Relaxed structures from a DFT study of these cases:
- HfCl4 adsorbed on a full inhibitor layer of trimethoxy(propyl)silane (bound by Si(nPr)(OMe)3 + H* → SiC5H13O2* + CH4O; 2.5 per nm²) on amorphous HfO2 with 6.7 OH per nm²
- the reaction HfCl4 → HfCl3* + Cl* at a full inhibitor layer of trimethoxy(propyl)silane (bound by Si(nPr)(OMe)3 + H* → SiC5H13O2* + CH4O; 2.5 per nm²) on amorphous HfO2 with 6.7 OH per nm²
- the reaction O-H* + HfCl4 → O-HfCl3* + HCl at a full inhibitor layer of trimethoxy(propyl)silane (bound by Si(nPr)(OMe)3 + H* → SiC5H13O2* + CH4O; 2.5 per nm²) on amorphous HfO2 with 6.7 OH per nm²
- HfCl4 adsorbed on a full inhibitor layer of trimethoxy(propyl)silane (bound by Si(nPr)(OMe)3 + H* → SiC5H13O2* + CH4O; 2.5 per nm²), less one molecule per cell, on amorphous HfO2 with 6.7 OH per nm²
- the reaction HfCl4 → HfCl3* + Cl* at a full inhibitor layer of trimethoxy(propyl)silane (bound by Si(nPr)(OMe)3 + H* → SiC5H13O2* + CH4O; 2.5 per nm²), less one molecule per cell, on amorphous HfO2 with 6.7 OH per nm²
- the reaction O-H* + HfCl4 → O-HfCl3* + HCl at a full inhibitor layer of trimethoxy(propyl)silane (bound by Si(nPr)(OMe)3 + H* → SiC5H13O2* + CH4O; 2.5 per nm²), less one molecule per cell, on amorphous HfO2 with 6.7 OH per nm²

They can include metastable forms and reference structures, such as a clean host or a free molecule. Learned potentials proposed many of the starting structures, and made any amorphous part.

A slab (C10Cl4H38Hf29O67Si2), relaxed in r2SCAN+rVV10 with the first 49 atoms held:
150
Lattice="11.0452 0 0 -0.3012 10.8186 0 0 0 30" pbc="T T F"
H 3.936 6.808 6
O 4.147 7.473 6.655
H 0.503 1.544 7.021
H 2.618 3.776 7.005
O 1.034 0.885 7.479
O 1.971 3.436 7.627
H 6.892 8.544 7.691
O 1.544 9.102 7.87
O 9.528 8.735 8.066
Hf 3.057 7.979 8.209
H 4.377 10.627 8.22
O 2.018 6.307 8.3
O 4.565 9.685 8.312
O 6.901 8.257 8.61
Hf -0.088 9.996 8.559
O 10.165 4.413 8.75
Hf 2.333 1.742 8.914
O 4.261 1.958 8.916
Hf 1.026 4.792 8.981
H 6.879 6.044 8.958
O 9.872 0.572 9.287
O 6.962 5.309 9.578
O 7.571 2.533 9.751
Hf 8.725 8.243 9.782
O 1.72 0.124 9.932
Hf 5.617 9.168 10.042
O 1.548 3.061 10.13
Hf 8.717 4.309 10.109
O 3.958 7.954 10.117
Hf 5.618 2.347 10.356
O 9.403 6.454 10.389
O 10.53 9.066 10.431
O 5.564 0.263 10.567
Hf 8.797 1.012 10.78
O 7.66 9.826 10.836
O 0.983 5.385 10.872
O 5.046 4.194 10.951
O 6.887 7.56 10.973
O 9.74 2.813 11.216
Hf 6.206 5.764 11.69
O 1.466 8.172 11.661
Hf 0.733 10.249 11.7
Hf -0.152 6.857 11.828
Hf 0.517 3.438 11.92
O 7.726 4.499 11.956
O 4.279 2.079 12.061
O 6.846 1.814 12.203
Hf 3.387 7.977 12.179
O 5.192 9.052 12.168
O 9.945 0.148 12.268
O 0.962 1.465 12.321
O 4.168 6.107 12.337
O 10.3 5.027 12.598
O 2.825 10.169 12.572
Hf 5.158 0.315 12.666
Hf 3.999 4.022 12.699
Hf 7.387 8.689 12.745
O 9.413 8.089 12.763
O 2.1 3.759 13.196
O 6.785 6.847 13.458
O 6.667 10.439 13.509
Hf 7.446 3.106 13.666
O 5.68 4.154 13.668
O 0.465 9.885 13.717
O 0.417 6.844 13.889
Hf 10.775 1.049 13.988
O 10.952 3.139 14.244
O 3.047 8.078 14.226
O 8.841 1.719 14.261
O 4.349 0.417 14.546
Hf 10.211 5.145 14.584
Hf 10.184 8.578 14.721
Hf 2.275 10.127 14.723
O 8.269 4.682 14.792
O 7.992 8.772 14.821
H 5.768 4.912 14.903
O 1.576 1.18 15.017
Hf 7.904 0.124 15.149
O 6.537 1.842 15.136
O 3.234 4.973 15.093
Hf 1.819 3.319 15.197
Hf 1.974 6.791 15.37
Hf 7.376 6.774 15.417
O 9.643 10.513 15.392
O 9.457 6.842 15.558
O 0.795 5.055 15.803
O 5.874 5.375 15.815
O 0.991 8.521 15.843
O 3.547 2.737 16.144
O 5.981 8.052 16.246
Hf 4.984 1.253 16.322
H 5.181 7.647 16.601
H 6.043 9.551 16.616
O 3.102 10.371 16.664
O 6.226 10.566 16.654
Hf 4.326 4.611 16.873
O 3.203 6.541 17.056
H 8.9 2.944 17.339
O 5.561 2.953 17.422
H 0.25 10.769 17.43
H 9.003 8.261 17.547
H 9.481 4.589 17.679
Cl 0.872 2.81 17.769
H 6.446 3.218 17.754
O 7.8 6.607 17.756
H 3.34 7.21 17.751
C 8.936 3.737 18.092
H 0.159 9.179 18.134
C 8.263 7.88 18.25
H 7.428 8.58 18.323
Si 3.052 10.223 18.265
O 7.605 4.093 18.435
C 0.201 10.242 18.386
O 4.45 0.658 18.518
O 5.413 5.52 18.471
H 9.096 10.511 18.505
O 3.734 8.777 18.662
O 3.258 4.196 18.792
Si 6.972 5.572 18.797
H 9.454 3.366 18.977
Cl 0.253 6.265 18.998
C 9.984 10.668 19.124
H 8.749 7.757 19.215
C 1.479 10.527 19.192
H 3.971 4.642 19.296
H 10.328 0.909 19.382
H 1.773 0.759 19.504
H 5.068 2.234 19.671
Hf 1.448 4.368 19.652
C 4.917 1.161 19.774
H 5.862 0.679 20.032
H 4.493 7.389 19.953
C 3.996 8.357 20.007
H 1.474 9.938 20.117
H 9.854 10.108 20.055
H 4.651 9.069 20.515
H 4.177 0.967 20.554
C 7.327 5.999 20.563
H 3.068 8.243 20.571
H 8.411 5.997 20.735
H 6.983 7.014 20.795
Cl 0.277 2.911 21.093
H 7.011 3.987 21.287
H 5.573 4.992 21.33
C 6.653 4.998 21.513
Cl 2.615 5.357 21.481
C 6.911 5.312 22.981
H 7.981 5.29 23.201
H 6.538 6.307 23.235
H 6.415 4.594 23.635

A slab (C10H38Hf28O67Si2), relaxed in r2SCAN+rVV10 with the first 49 atoms held:
145
Lattice="11.0452 0 0 -0.3012 10.8186 0 0 0 30" pbc="T T F"
H 3.936 6.808 6
O 4.147 7.473 6.655
H 0.503 1.544 7.021
H 2.618 3.776 7.005
O 1.034 0.885 7.479
O 1.971 3.436 7.627
H 6.892 8.544 7.691
O 1.544 9.102 7.87
O 9.528 8.735 8.066
Hf 3.057 7.979 8.209
H 4.377 10.627 8.22
O 2.018 6.307 8.3
O 4.565 9.685 8.312
O 6.901 8.257 8.61
Hf -0.088 9.996 8.559
O 10.165 4.413 8.75
Hf 2.333 1.742 8.914
O 4.261 1.958 8.916
Hf 1.026 4.792 8.981
H 6.879 6.044 8.958
O 9.872 0.572 9.287
O 6.962 5.309 9.578
O 7.571 2.533 9.751
Hf 8.725 8.243 9.782
O 1.72 0.124 9.932
Hf 5.617 9.168 10.042
O 1.548 3.061 10.13
Hf 8.717 4.309 10.109
O 3.958 7.954 10.117
Hf 5.618 2.347 10.356
O 9.403 6.454 10.389
O 10.53 9.066 10.431
O 5.564 0.263 10.567
Hf 8.797 1.012 10.78
O 7.66 9.826 10.836
O 0.983 5.385 10.872
O 5.046 4.194 10.951
O 6.887 7.56 10.973
O 9.74 2.813 11.216
Hf 6.206 5.764 11.69
O 1.466 8.172 11.661
Hf 0.733 10.249 11.7
Hf -0.152 6.857 11.828
Hf 0.517 3.438 11.92
O 7.726 4.499 11.956
O 4.279 2.079 12.061
O 6.846 1.814 12.203
Hf 3.387 7.977 12.179
O 5.192 9.052 12.168
O 9.959 0.163 12.267
O 0.983 1.475 12.341
O 4.175 6.116 12.33
Hf 5.159 0.307 12.647
O 10.291 5.029 12.587
O 2.808 10.176 12.557
Hf 4.01 4.005 12.744
Hf 7.386 8.691 12.746
O 9.413 8.102 12.768
O 2.084 3.838 13.169
O 6.788 6.867 13.483
O 6.68 10.454 13.492
Hf 7.467 3.13 13.63
O 5.749 4.23 13.601
O 0.461 9.911 13.724
O 0.393 6.859 13.893
Hf 10.795 1.071 13.993
O 8.861 1.733 14.244
O -0.07 3.155 14.247
O 3.021 8.111 14.238
O 4.41 0.263 14.54
Hf 10.204 5.144 14.568
Hf 10.163 8.601 14.722
Hf 2.27 10.095 14.722
O 8.28 4.67 14.825
H 5.76 4.963 14.822
O 7.973 8.786 14.826
O 3.187 5.166 14.984
Hf 7.924 0.137 15.129
O 1.573 1.22 15.091
O 6.575 1.871 15.153
Hf 1.871 3.323 15.188
O 3.878 2.831 15.409
Hf 1.92 6.797 15.351
Hf 7.391 6.759 15.444
O 9.648 10.531 15.404
O 9.451 6.858 15.568
O 5.825 5.413 15.743
O 0.727 5.062 15.832
O 0.969 8.58 15.846
Hf 4.979 1.301 16.203
O 6.259 7.99 16.631
Hf 4.207 4.697 16.749
O 3.062 10.477 16.671
O 6.277 10.631 16.667
H 6.167 9.635 16.781
O 2.98 6.486 17.149
H 5.619 7.54 17.196
O 2.352 3.668 17.292
H 8.153 3.418 17.418
O 5.191 2.975 17.509
H 0.147 10.348 17.491
H 1.687 4.286 17.619
H 9.893 5.498 17.624
O 7.869 5.97 17.735
H 3.251 7.208 17.737
C 9.217 6.096 18.233
H 9.53 7.139 18.177
H 5.747 3.118 18.29
O 5.246 5.588 18.331
Si 3.029 10.311 18.262
O 4.584 0.552 18.547
H 7.863 2.071 18.544
C 8.124 3.129 18.474
C 0.203 10.211 18.573
O 3.471 8.789 18.723
H 0.254 9.127 18.725
H 9.087 10.314 18.779
H 1.73 1.144 18.915
H 9.111 3.27 18.922
Si 6.735 5.463 18.88
C 1.782 0.062 19.1
H 10.221 1.028 19.054
O 7.144 3.88 19.196
C 9.983 10.767 19.214
H 6.411 0.026 19.337
H 9.272 5.756 19.271
H 7.78 8.239 19.546
C 5.505 0.563 19.628
H 6.042 8.265 19.648
H 5.752 1.598 19.874
H 3.61 7.208 20.006
C 3.188 8.214 20
C 6.943 7.974 20.2
H 2.11 8.156 20.171
H 1.561 10.764 20.189
H 9.962 10.591 20.293
C 6.937 6.458 20.438
H 5.074 0.09 20.514
H 3.648 8.792 20.806
H 7.839 6.164 20.985
H 6.098 6.19 21.093
H 7.101 9.842 21.313
C 7.041 8.767 21.497
H 7.93 8.479 22.063
H 6.173 8.581 22.137

A slab (C10H38Hf28O67Si2), relaxed in r2SCAN+rVV10 with the first 49 atoms held:
145
Lattice="11.0452 0 0 -0.3012 10.8186 0 0 0 30" pbc="T T F"
H 3.936 6.808 6
O 4.147 7.473 6.655
H 0.503 1.544 7.021
H 2.618 3.776 7.005
O 1.034 0.885 7.479
O 1.971 3.436 7.627
H 6.892 8.544 7.691
O 1.544 9.102 7.87
O 9.528 8.735 8.066
Hf 3.057 7.979 8.209
H 4.377 10.627 8.22
O 2.018 6.307 8.3
O 4.565 9.685 8.312
O 6.901 8.257 8.61
Hf -0.088 9.996 8.559
O 10.165 4.413 8.75
Hf 2.333 1.742 8.914
O 4.261 1.958 8.916
Hf 1.026 4.792 8.981
H 6.879 6.044 8.958
O 9.872 0.572 9.287
O 6.962 5.309 9.578
O 7.571 2.533 9.751
Hf 8.725 8.243 9.782
O 1.72 0.124 9.932
Hf 5.617 9.168 10.042
O 1.548 3.061 10.13
Hf 8.717 4.309 10.109
O 3.958 7.954 10.117
Hf 5.618 2.347 10.356
O 9.403 6.454 10.389
O 10.53 9.066 10.431
O 5.564 0.263 10.567
Hf 8.797 1.012 10.78
O 7.66 9.826 10.836
O 0.983 5.385 10.872
O 5.046 4.194 10.951
O 6.887 7.56 10.973
O 9.74 2.813 11.216
Hf 6.206 5.764 11.69
O 1.466 8.172 11.661
Hf 0.733 10.249 11.7
Hf -0.152 6.857 11.828
Hf 0.517 3.438 11.92
O 7.726 4.499 11.956
O 4.279 2.079 12.061
O 6.846 1.814 12.203
Hf 3.387 7.977 12.179
O 5.192 9.052 12.168
O 9.958 0.162 12.266
O 0.983 1.475 12.341
O 4.175 6.114 12.333
Hf 5.16 0.309 12.645
O 10.297 5.031 12.598
O 2.807 10.172 12.552
Hf 4.012 4.007 12.75
Hf 7.392 8.697 12.737
O 9.414 8.099 12.767
O 2.087 3.838 13.177
O 6.792 6.861 13.459
O 6.688 10.454 13.483
Hf 7.471 3.131 13.63
O 5.745 4.225 13.625
O 0.461 9.907 13.724
O 0.39 6.861 13.903
Hf 10.796 1.071 13.996
O 8.864 1.738 14.245
O 3.019 8.105 14.236
O -0.07 3.155 14.255
O 4.406 0.262 14.529
Hf 10.201 5.151 14.584
Hf 10.17 8.593 14.726
Hf 2.272 10.091 14.719
O 8.268 4.687 14.812
O 7.987 8.786 14.824
H 5.784 4.913 14.879
O 3.202 5.154 15.011
Hf 7.922 0.137 15.123
O 1.568 1.216 15.094
O 6.58 1.869 15.146
Hf 1.868 3.323 15.197
O 3.859 2.811 15.44
Hf 1.928 6.79 15.361
Hf 7.354 6.775 15.405
O 9.647 10.53 15.404
O 9.435 6.856 15.586
O 0.734 5.061 15.84
O 5.854 5.373 15.801
O 0.974 8.574 15.854
Hf 4.99 1.285 16.202
O 5.965 8.057 16.25
H 5.146 7.657 16.562
H 6.048 9.591 16.594
O 6.247 10.593 16.626
O 3.068 10.471 16.661
Hf 4.213 4.655 16.785
O 3.041 6.505 17.131
O 2.354 3.655 17.323
H 0.132 10.671 17.382
O 5.268 2.939 17.495
H 8.817 2.984 17.5
H 8.902 8.19 17.561
H 1.691 4.273 17.655
H 9.261 4.685 17.743
O 7.673 6.564 17.806
H 3.171 7.174 17.823
H 6.109 3.173 17.933
C 8.791 3.815 18.209
C 8.19 7.815 18.295
Si 2.985 10.338 18.254
O 5.208 5.489 18.428
H 7.383 8.538 18.416
C 0.145 10.415 18.443
O 7.433 4.081 18.541
H 0.128 9.321 18.48
O 4.555 0.548 18.581
H 9.033 10.642 18.613
O 3.383 8.804 18.715
Si 6.751 5.566 18.806
H 1.76 1.218 19.008
C 1.743 0.122 19.075
C 10.247 0.165 19.111
H 10.253 1.256 19.07
H 9.348 3.539 19.109
H 8.72 7.667 19.236
C 4.818 1.233 19.799
H 4.356 2.221 19.783
H 5.898 1.349 19.901
H 4.301 7.448 19.932
C 4.096 8.519 19.914
H 5.047 9.061 19.934
H 1.47 10.698 20.146
H 9.886 10.695 20.165
C 6.981 6.125 20.57
H 6.735 7.191 20.618
H 4.443 0.662 20.653
H 3.509 8.789 20.798
H 6.588 3.367 20.858
H 8.036 6.05 20.862
H 5.074 5.352 21.226
C 6.111 5.357 21.578
C 6.58 3.924 21.796
H 7.597 3.905 22.196
H 5.933 3.397 22.501
H 6.112 5.884 22.537

A slab (C10Cl4H38Hf29O67Si2), relaxed in r2SCAN+rVV10 with the first 49 atoms held:
150
Lattice="11.0452 0 0 -0.3012 10.8186 0 0 0 30" pbc="T T F"
H 3.936 6.808 6
O 4.147 7.473 6.655
H 0.503 1.544 7.021
H 2.618 3.776 7.005
O 1.034 0.885 7.479
O 1.971 3.436 7.627
H 6.892 8.544 7.691
O 1.544 9.102 7.87
O 9.528 8.735 8.066
Hf 3.057 7.979 8.209
H 4.377 10.627 8.22
O 2.018 6.307 8.3
O 4.565 9.685 8.312
O 6.901 8.257 8.61
Hf -0.088 9.996 8.559
O 10.165 4.413 8.75
Hf 2.333 1.742 8.914
O 4.261 1.958 8.916
Hf 1.026 4.792 8.981
H 6.879 6.044 8.958
O 9.872 0.572 9.287
O 6.962 5.309 9.578
O 7.571 2.533 9.751
Hf 8.725 8.243 9.782
O 1.72 0.124 9.932
Hf 5.617 9.168 10.042
O 1.548 3.061 10.13
Hf 8.717 4.309 10.109
O 3.958 7.954 10.117
Hf 5.618 2.347 10.356
O 9.403 6.454 10.389
O 10.53 9.066 10.431
O 5.564 0.263 10.567
Hf 8.797 1.012 10.78
O 7.66 9.826 10.836
O 0.983 5.385 10.872
O 5.046 4.194 10.951
O 6.887 7.56 10.973
O 9.74 2.813 11.216
Hf 6.206 5.764 11.69
O 1.466 8.172 11.661
Hf 0.733 10.249 11.7
Hf -0.152 6.857 11.828
Hf 0.517 3.438 11.92
O 7.726 4.499 11.956
O 4.279 2.079 12.061
O 6.846 1.814 12.203
Hf 3.387 7.977 12.179
O 5.192 9.052 12.168
O 9.93 0.149 12.273
O 0.945 1.466 12.287
O 4.168 6.109 12.343
O 10.287 5.046 12.602
O 2.827 10.177 12.57
Hf 5.147 0.303 12.673
Hf 4.001 4.007 12.677
Hf 7.392 8.694 12.749
O 9.429 8.085 12.774
O 2.112 3.763 13.198
O 6.784 6.853 13.455
O 6.673 10.45 13.504
Hf 7.427 3.108 13.66
O 5.657 4.147 13.669
O 0.456 9.89 13.704
O 0.437 6.791 13.946
Hf 10.765 1.054 13.965
O 8.846 1.743 14.249
O -0.079 3.168 14.184
O 3.048 8.099 14.231
O 4.405 0.361 14.576
Hf 10.182 5.136 14.595
Hf 10.178 8.592 14.735
Hf 2.27 10.161 14.741
O 8.261 4.689 14.772
O 7.994 8.787 14.819
O 1.637 1.19 14.889
H 5.729 4.917 14.943
Hf 7.911 0.141 15.145
O 6.563 1.883 15.185
Hf 1.826 3.271 15.18
O 3.053 5.045 15.184
Hf 7.331 6.79 15.428
Hf 1.994 6.89 15.394
O 9.649 10.528 15.381
O 9.433 6.842 15.559
O 5.824 5.407 15.823
O 0.986 8.624 15.83
O 3.601 2.739 15.986
O 0.642 4.964 16.079
O 5.921 8.085 16.167
Hf 5.001 1.288 16.342
H 5.086 7.677 16.436
H 6.039 9.56 16.569
O 6.252 10.567 16.637
O 3.023 10.502 16.714
H 8.174 3.404 17.012
Hf 4.226 4.692 16.96
O 3.319 6.781 16.967
Cl 0.252 2.315 17.211
H 8.79 8.34 17.447
O 5.425 3.022 17.527
H 3.398 7.42 17.701
H 9.205 4.623 17.767
O 7.664 6.641 17.784
C 8.526 3.777 17.98
H 0.047 10.361 17.997
H 6.175 3.271 18.1
O 2.594 4.318 18.2
Hf 0.74 4.559 18.173
C 8.129 7.942 18.216
Si 3.051 10.352 18.322
H 7.281 8.615 18.351
O 4.659 0.583 18.497
H 9.056 2.996 18.519
O 5.238 5.606 18.492
Cl 0.304 6.868 18.522
O 3.518 8.834 18.746
O 7.445 4.212 18.774
Si 6.77 5.718 18.902
H 1.869 1.23 19.149
H 8.708 7.849 19.131
C 0.286 10.296 19.064
C 1.939 0.152 19.328
H 0.364 9.232 19.286
H 6.024 10.625 19.441
C 5.585 0.596 19.588
H 6.07 1.57 19.613
H 10.4 1.15 19.7
H 3.237 3.668 19.712
H 9.245 10.418 19.658
C 10.502 0.08 19.889
H 3.676 7.203 19.971
C 3.391 8.253 20.054
Cl 0.002 3.873 20.329
H 2.207 0.062 20.39
H 2.362 8.322 20.412
H 5.054 0.455 20.53
C 7.028 6.431 20.593
H 6.695 7.476 20.56
Cl 3.697 3.19 20.846
H 8.103 6.461 20.813
H 4.062 8.749 20.759
H 10.386 10.776 20.959
H 6.815 3.657 21.191
H 5.236 5.584 21.469
C 6.293 5.698 21.727
C 6.887 4.332 22.046
H 7.944 4.417 22.31
H 6.329 6.321 22.626
H 6.362 3.867 22.882

A slab (C10Cl3H37Hf29O67Si2), relaxed in r2SCAN+rVV10 with the first 49 atoms held:
148
Lattice="11.0452 0 0 -0.3012 10.8186 0 0 0 30" pbc="T T F"
H 3.936 6.808 6
O 4.147 7.473 6.655
H 0.503 1.544 7.021
H 2.618 3.776 7.005
O 1.034 0.885 7.479
O 1.971 3.436 7.627
H 6.892 8.544 7.691
O 1.544 9.102 7.87
O 9.528 8.735 8.066
Hf 3.057 7.979 8.209
H 4.377 10.627 8.22
O 2.018 6.307 8.3
O 4.565 9.685 8.312
O 6.901 8.257 8.61
Hf -0.088 9.996 8.559
O 10.165 4.413 8.75
Hf 2.333 1.742 8.914
O 4.261 1.958 8.916
Hf 1.026 4.792 8.981
H 6.879 6.044 8.958
O 9.872 0.572 9.287
O 6.962 5.309 9.578
O 7.571 2.533 9.751
Hf 8.725 8.243 9.782
O 1.72 0.124 9.932
Hf 5.617 9.168 10.042
O 1.548 3.061 10.13
Hf 8.717 4.309 10.109
O 3.958 7.954 10.117
Hf 5.618 2.347 10.356
O 9.403 6.454 10.389
O 10.53 9.066 10.431
O 5.564 0.263 10.567
Hf 8.797 1.012 10.78
O 7.66 9.826 10.836
O 0.983 5.385 10.872
O 5.046 4.194 10.951
O 6.887 7.56 10.973
O 9.74 2.813 11.216
Hf 6.206 5.764 11.69
O 1.466 8.172 11.661
Hf 0.733 10.249 11.7
Hf -0.152 6.857 11.828
Hf 0.517 3.438 11.92
O 7.726 4.499 11.956
O 4.279 2.079 12.061
O 6.846 1.814 12.203
Hf 3.387 7.977 12.179
O 5.192 9.052 12.168
O 9.931 0.15 12.273
O 0.947 1.464 12.292
O 4.168 6.109 12.343
O 10.287 5.047 12.602
O 2.826 10.175 12.568
Hf 5.154 0.305 12.669
Hf 4.003 4.007 12.683
Hf 7.394 8.695 12.748
O 9.428 8.085 12.777
O 2.112 3.76 13.199
O 6.785 6.855 13.457
O 6.676 10.45 13.505
Hf 7.431 3.109 13.659
O 5.664 4.151 13.668
O 0.455 9.888 13.705
O 0.432 6.796 13.946
Hf 10.767 1.054 13.968
O -0.076 3.17 14.179
O 3.045 8.099 14.229
O 8.848 1.74 14.251
O 4.404 0.363 14.563
Hf 10.179 5.137 14.597
Hf 10.178 8.59 14.74
Hf 2.274 10.157 14.728
O 8.261 4.685 14.779
O 7.993 8.789 14.823
O 1.634 1.186 14.907
H 5.737 4.923 14.943
Hf 7.912 0.14 15.147
O 6.564 1.881 15.177
Hf 1.824 3.278 15.183
O 3.056 5.051 15.167
Hf 7.328 6.797 15.429
Hf 1.991 6.885 15.388
O 9.649 10.527 15.384
O 9.429 6.842 15.569
O 5.825 5.416 15.821
O 0.981 8.616 15.838
O 3.618 2.738 15.94
O 0.638 4.976 16.076
O 5.92 8.091 16.175
Hf 5 1.287 16.326
H 5.083 7.685 16.439
H 6.034 9.573 16.585
O 6.246 10.579 16.645
O 3.071 10.454 16.69
Hf 4.217 4.686 16.947
O 3.302 6.78 16.972
H 8.256 3.374 17.093
Cl 0.149 2.326 17.166
O 5.431 3.019 17.507
H 8.816 8.322 17.502
H 3.379 7.416 17.706
H 9.199 4.675 17.827
O 7.645 6.65 17.807
H -0.019 10.447 17.82
H 6.192 3.273 18.062
C 8.555 3.807 18.054
O 2.571 4.261 18.089
Hf 0.741 4.514 18.174
C 8.12 7.944 18.25
Si 2.996 10.365 18.297
H 7.281 8.634 18.356
O 4.544 0.657 18.516
O 5.21 5.597 18.496
H 9.096 3.074 18.646
Cl 0.258 6.798 18.627
O 7.424 4.224 18.786
O 3.471 8.863 18.761
Si 6.738 5.726 18.904
C 0.186 10.299 18.884
H 0.265 9.221 19.022
H 1.764 1.223 19.103
C 1.827 0.137 19.24
H 8.666 7.841 19.185
H 9.125 10.398 19.409
H 10.299 1.103 19.626
C 10.379 0.019 19.719
C 4.899 1.283 19.754
H 5.974 1.461 19.756
H 4.369 2.23 19.855
H 3.607 7.246 20
C 3.322 8.297 20.068
H 1.731 10.814 20.311
Cl 0.178 3.727 20.368
H 2.288 8.365 20.409
H 4.648 0.624 20.588
C 6.939 6.41 20.617
H 6.68 7.475 20.59
H 3.984 8.798 20.78
H 10.221 10.613 20.779
H 7.993 6.36 20.916
H 6.315 3.648 21.018
H 5.017 5.75 21.354
C 6.064 5.706 21.668
C 6.456 4.254 21.914
H 7.509 4.174 22.196
H 6.13 6.26 22.609
H 5.856 3.819 22.715

A slab (C10H38Hf28O67Si2), relaxed in r2SCAN+rVV10 with the first 49 atoms held:
145
Lattice="11.0452 0 0 -0.3012 10.8186 0 0 0 30" pbc="T T F"
H 3.936 6.808 6
O 4.147 7.473 6.655
H 0.503 1.544 7.021
H 2.618 3.776 7.005
O 1.034 0.885 7.479
O 1.971 3.436 7.627
H 6.892 8.544 7.691
O 1.544 9.102 7.87
O 9.528 8.735 8.066
Hf 3.057 7.979 8.209
H 4.377 10.627 8.22
O 2.018 6.307 8.3
O 4.565 9.685 8.312
O 6.901 8.257 8.61
Hf -0.088 9.996 8.559
O 10.165 4.413 8.75
Hf 2.333 1.742 8.914
O 4.261 1.958 8.916
Hf 1.026 4.792 8.981
H 6.879 6.044 8.958
O 9.872 0.572 9.287
O 6.962 5.309 9.578
O 7.571 2.533 9.751
Hf 8.725 8.243 9.782
O 1.72 0.124 9.932
Hf 5.617 9.168 10.042
O 1.548 3.061 10.13
Hf 8.717 4.309 10.109
O 3.958 7.954 10.117
Hf 5.618 2.347 10.356
O 9.403 6.454 10.389
O 10.53 9.066 10.431
O 5.564 0.263 10.567
Hf 8.797 1.012 10.78
O 7.66 9.826 10.836
O 0.983 5.385 10.872
O 5.046 4.194 10.951
O 6.887 7.56 10.973
O 9.74 2.813 11.216
Hf 6.206 5.764 11.69
O 1.466 8.172 11.661
Hf 0.733 10.249 11.7
Hf -0.152 6.857 11.828
Hf 0.517 3.438 11.92
O 7.726 4.499 11.956
O 4.279 2.079 12.061
O 6.846 1.814 12.203
Hf 3.387 7.977 12.179
O 5.192 9.052 12.168
O 9.96 0.163 12.266
O 0.984 1.475 12.342
O 4.175 6.116 12.329
Hf 5.16 0.308 12.646
O 10.29 5.029 12.587
O 2.808 10.176 12.557
Hf 4.01 4.004 12.744
Hf 7.384 8.69 12.747
O 9.412 8.104 12.767
O 2.084 3.841 13.169
O 6.787 6.866 13.484
O 6.68 10.454 13.494
Hf 7.468 3.131 13.629
O 5.749 4.23 13.602
O 0.461 9.911 13.724
O 0.391 6.86 13.893
Hf 10.794 1.071 13.994
O 8.86 1.733 14.245
O -0.07 3.154 14.245
O 3.02 8.111 14.238
O 4.408 0.267 14.537
Hf 10.203 5.144 14.568
Hf 10.16 8.602 14.719
Hf 2.271 10.095 14.72
O 8.28 4.669 14.827
H 5.758 4.963 14.822
O 7.971 8.786 14.827
O 3.186 5.169 14.987
Hf 7.923 0.137 15.13
O 1.573 1.221 15.093
O 6.577 1.873 15.157
Hf 1.871 3.322 15.186
O 3.88 2.834 15.404
Hf 1.919 6.797 15.351
Hf 7.389 6.759 15.447
O 9.646 10.531 15.403
O 9.45 6.859 15.568
O 5.821 5.415 15.743
O 0.725 5.061 15.831
O 0.968 8.58 15.845
Hf 4.978 1.302 16.2
O 6.263 7.991 16.638
O 3.07 10.472 16.667
O 6.273 10.633 16.67
Hf 4.205 4.7 16.75
H 6.164 9.637 16.783
O 2.978 6.488 17.151
H 5.623 7.541 17.204
O 2.348 3.666 17.289
H 8.106 3.396 17.399
O 5.181 2.973 17.512
H 0.181 10.063 17.525
H 1.682 4.285 17.612
H 9.874 5.42 17.616
O 7.866 5.957 17.728
H 3.237 7.205 17.75
H 9.565 7.082 18.134
C 9.22 6.052 18.216
H 5.708 3.1 18.313
O 5.243 5.584 18.334
Si 3.011 10.326 18.26
H 10.202 1.069 18.538
H 7.814 2.053 18.53
C 8.094 3.107 18.455
O 4.571 0.555 18.57
C 0.18 10.19 18.609
H 1.683 1.171 18.697
O 3.429 8.805 18.746
H 9.058 10.347 18.709
H 9.094 3.226 18.88
Si 6.734 5.455 18.879
C 1.75 0.127 19.033
C 10.247 0.089 19.019
H 0.192 9.176 19.026
O 7.149 3.877 19.203
H 9.273 5.733 19.259
H 6.072 10.648 19.261
H 7.729 8.231 19.449
C 5.541 0.448 19.603
H 6.007 8.263 19.691
H 5.904 1.447 19.852
H 3.503 7.222 20.031
C 3.132 8.248 20.026
H 1.834 0.173 20.126
H 10.192 0.242 20.101
C 6.948 7.976 20.173
H 2.055 8.244 20.213
C 6.952 6.462 20.427
H 5.107 0.005 20.503
H 3.631 8.803 20.826
H 7.867 6.178 20.958
H 6.129 6.199 21.102
H 7.197 9.857 21.246
C 7.152 8.785 21.448
H 8.087 8.503 21.938
H 6.343 8.607 22.161
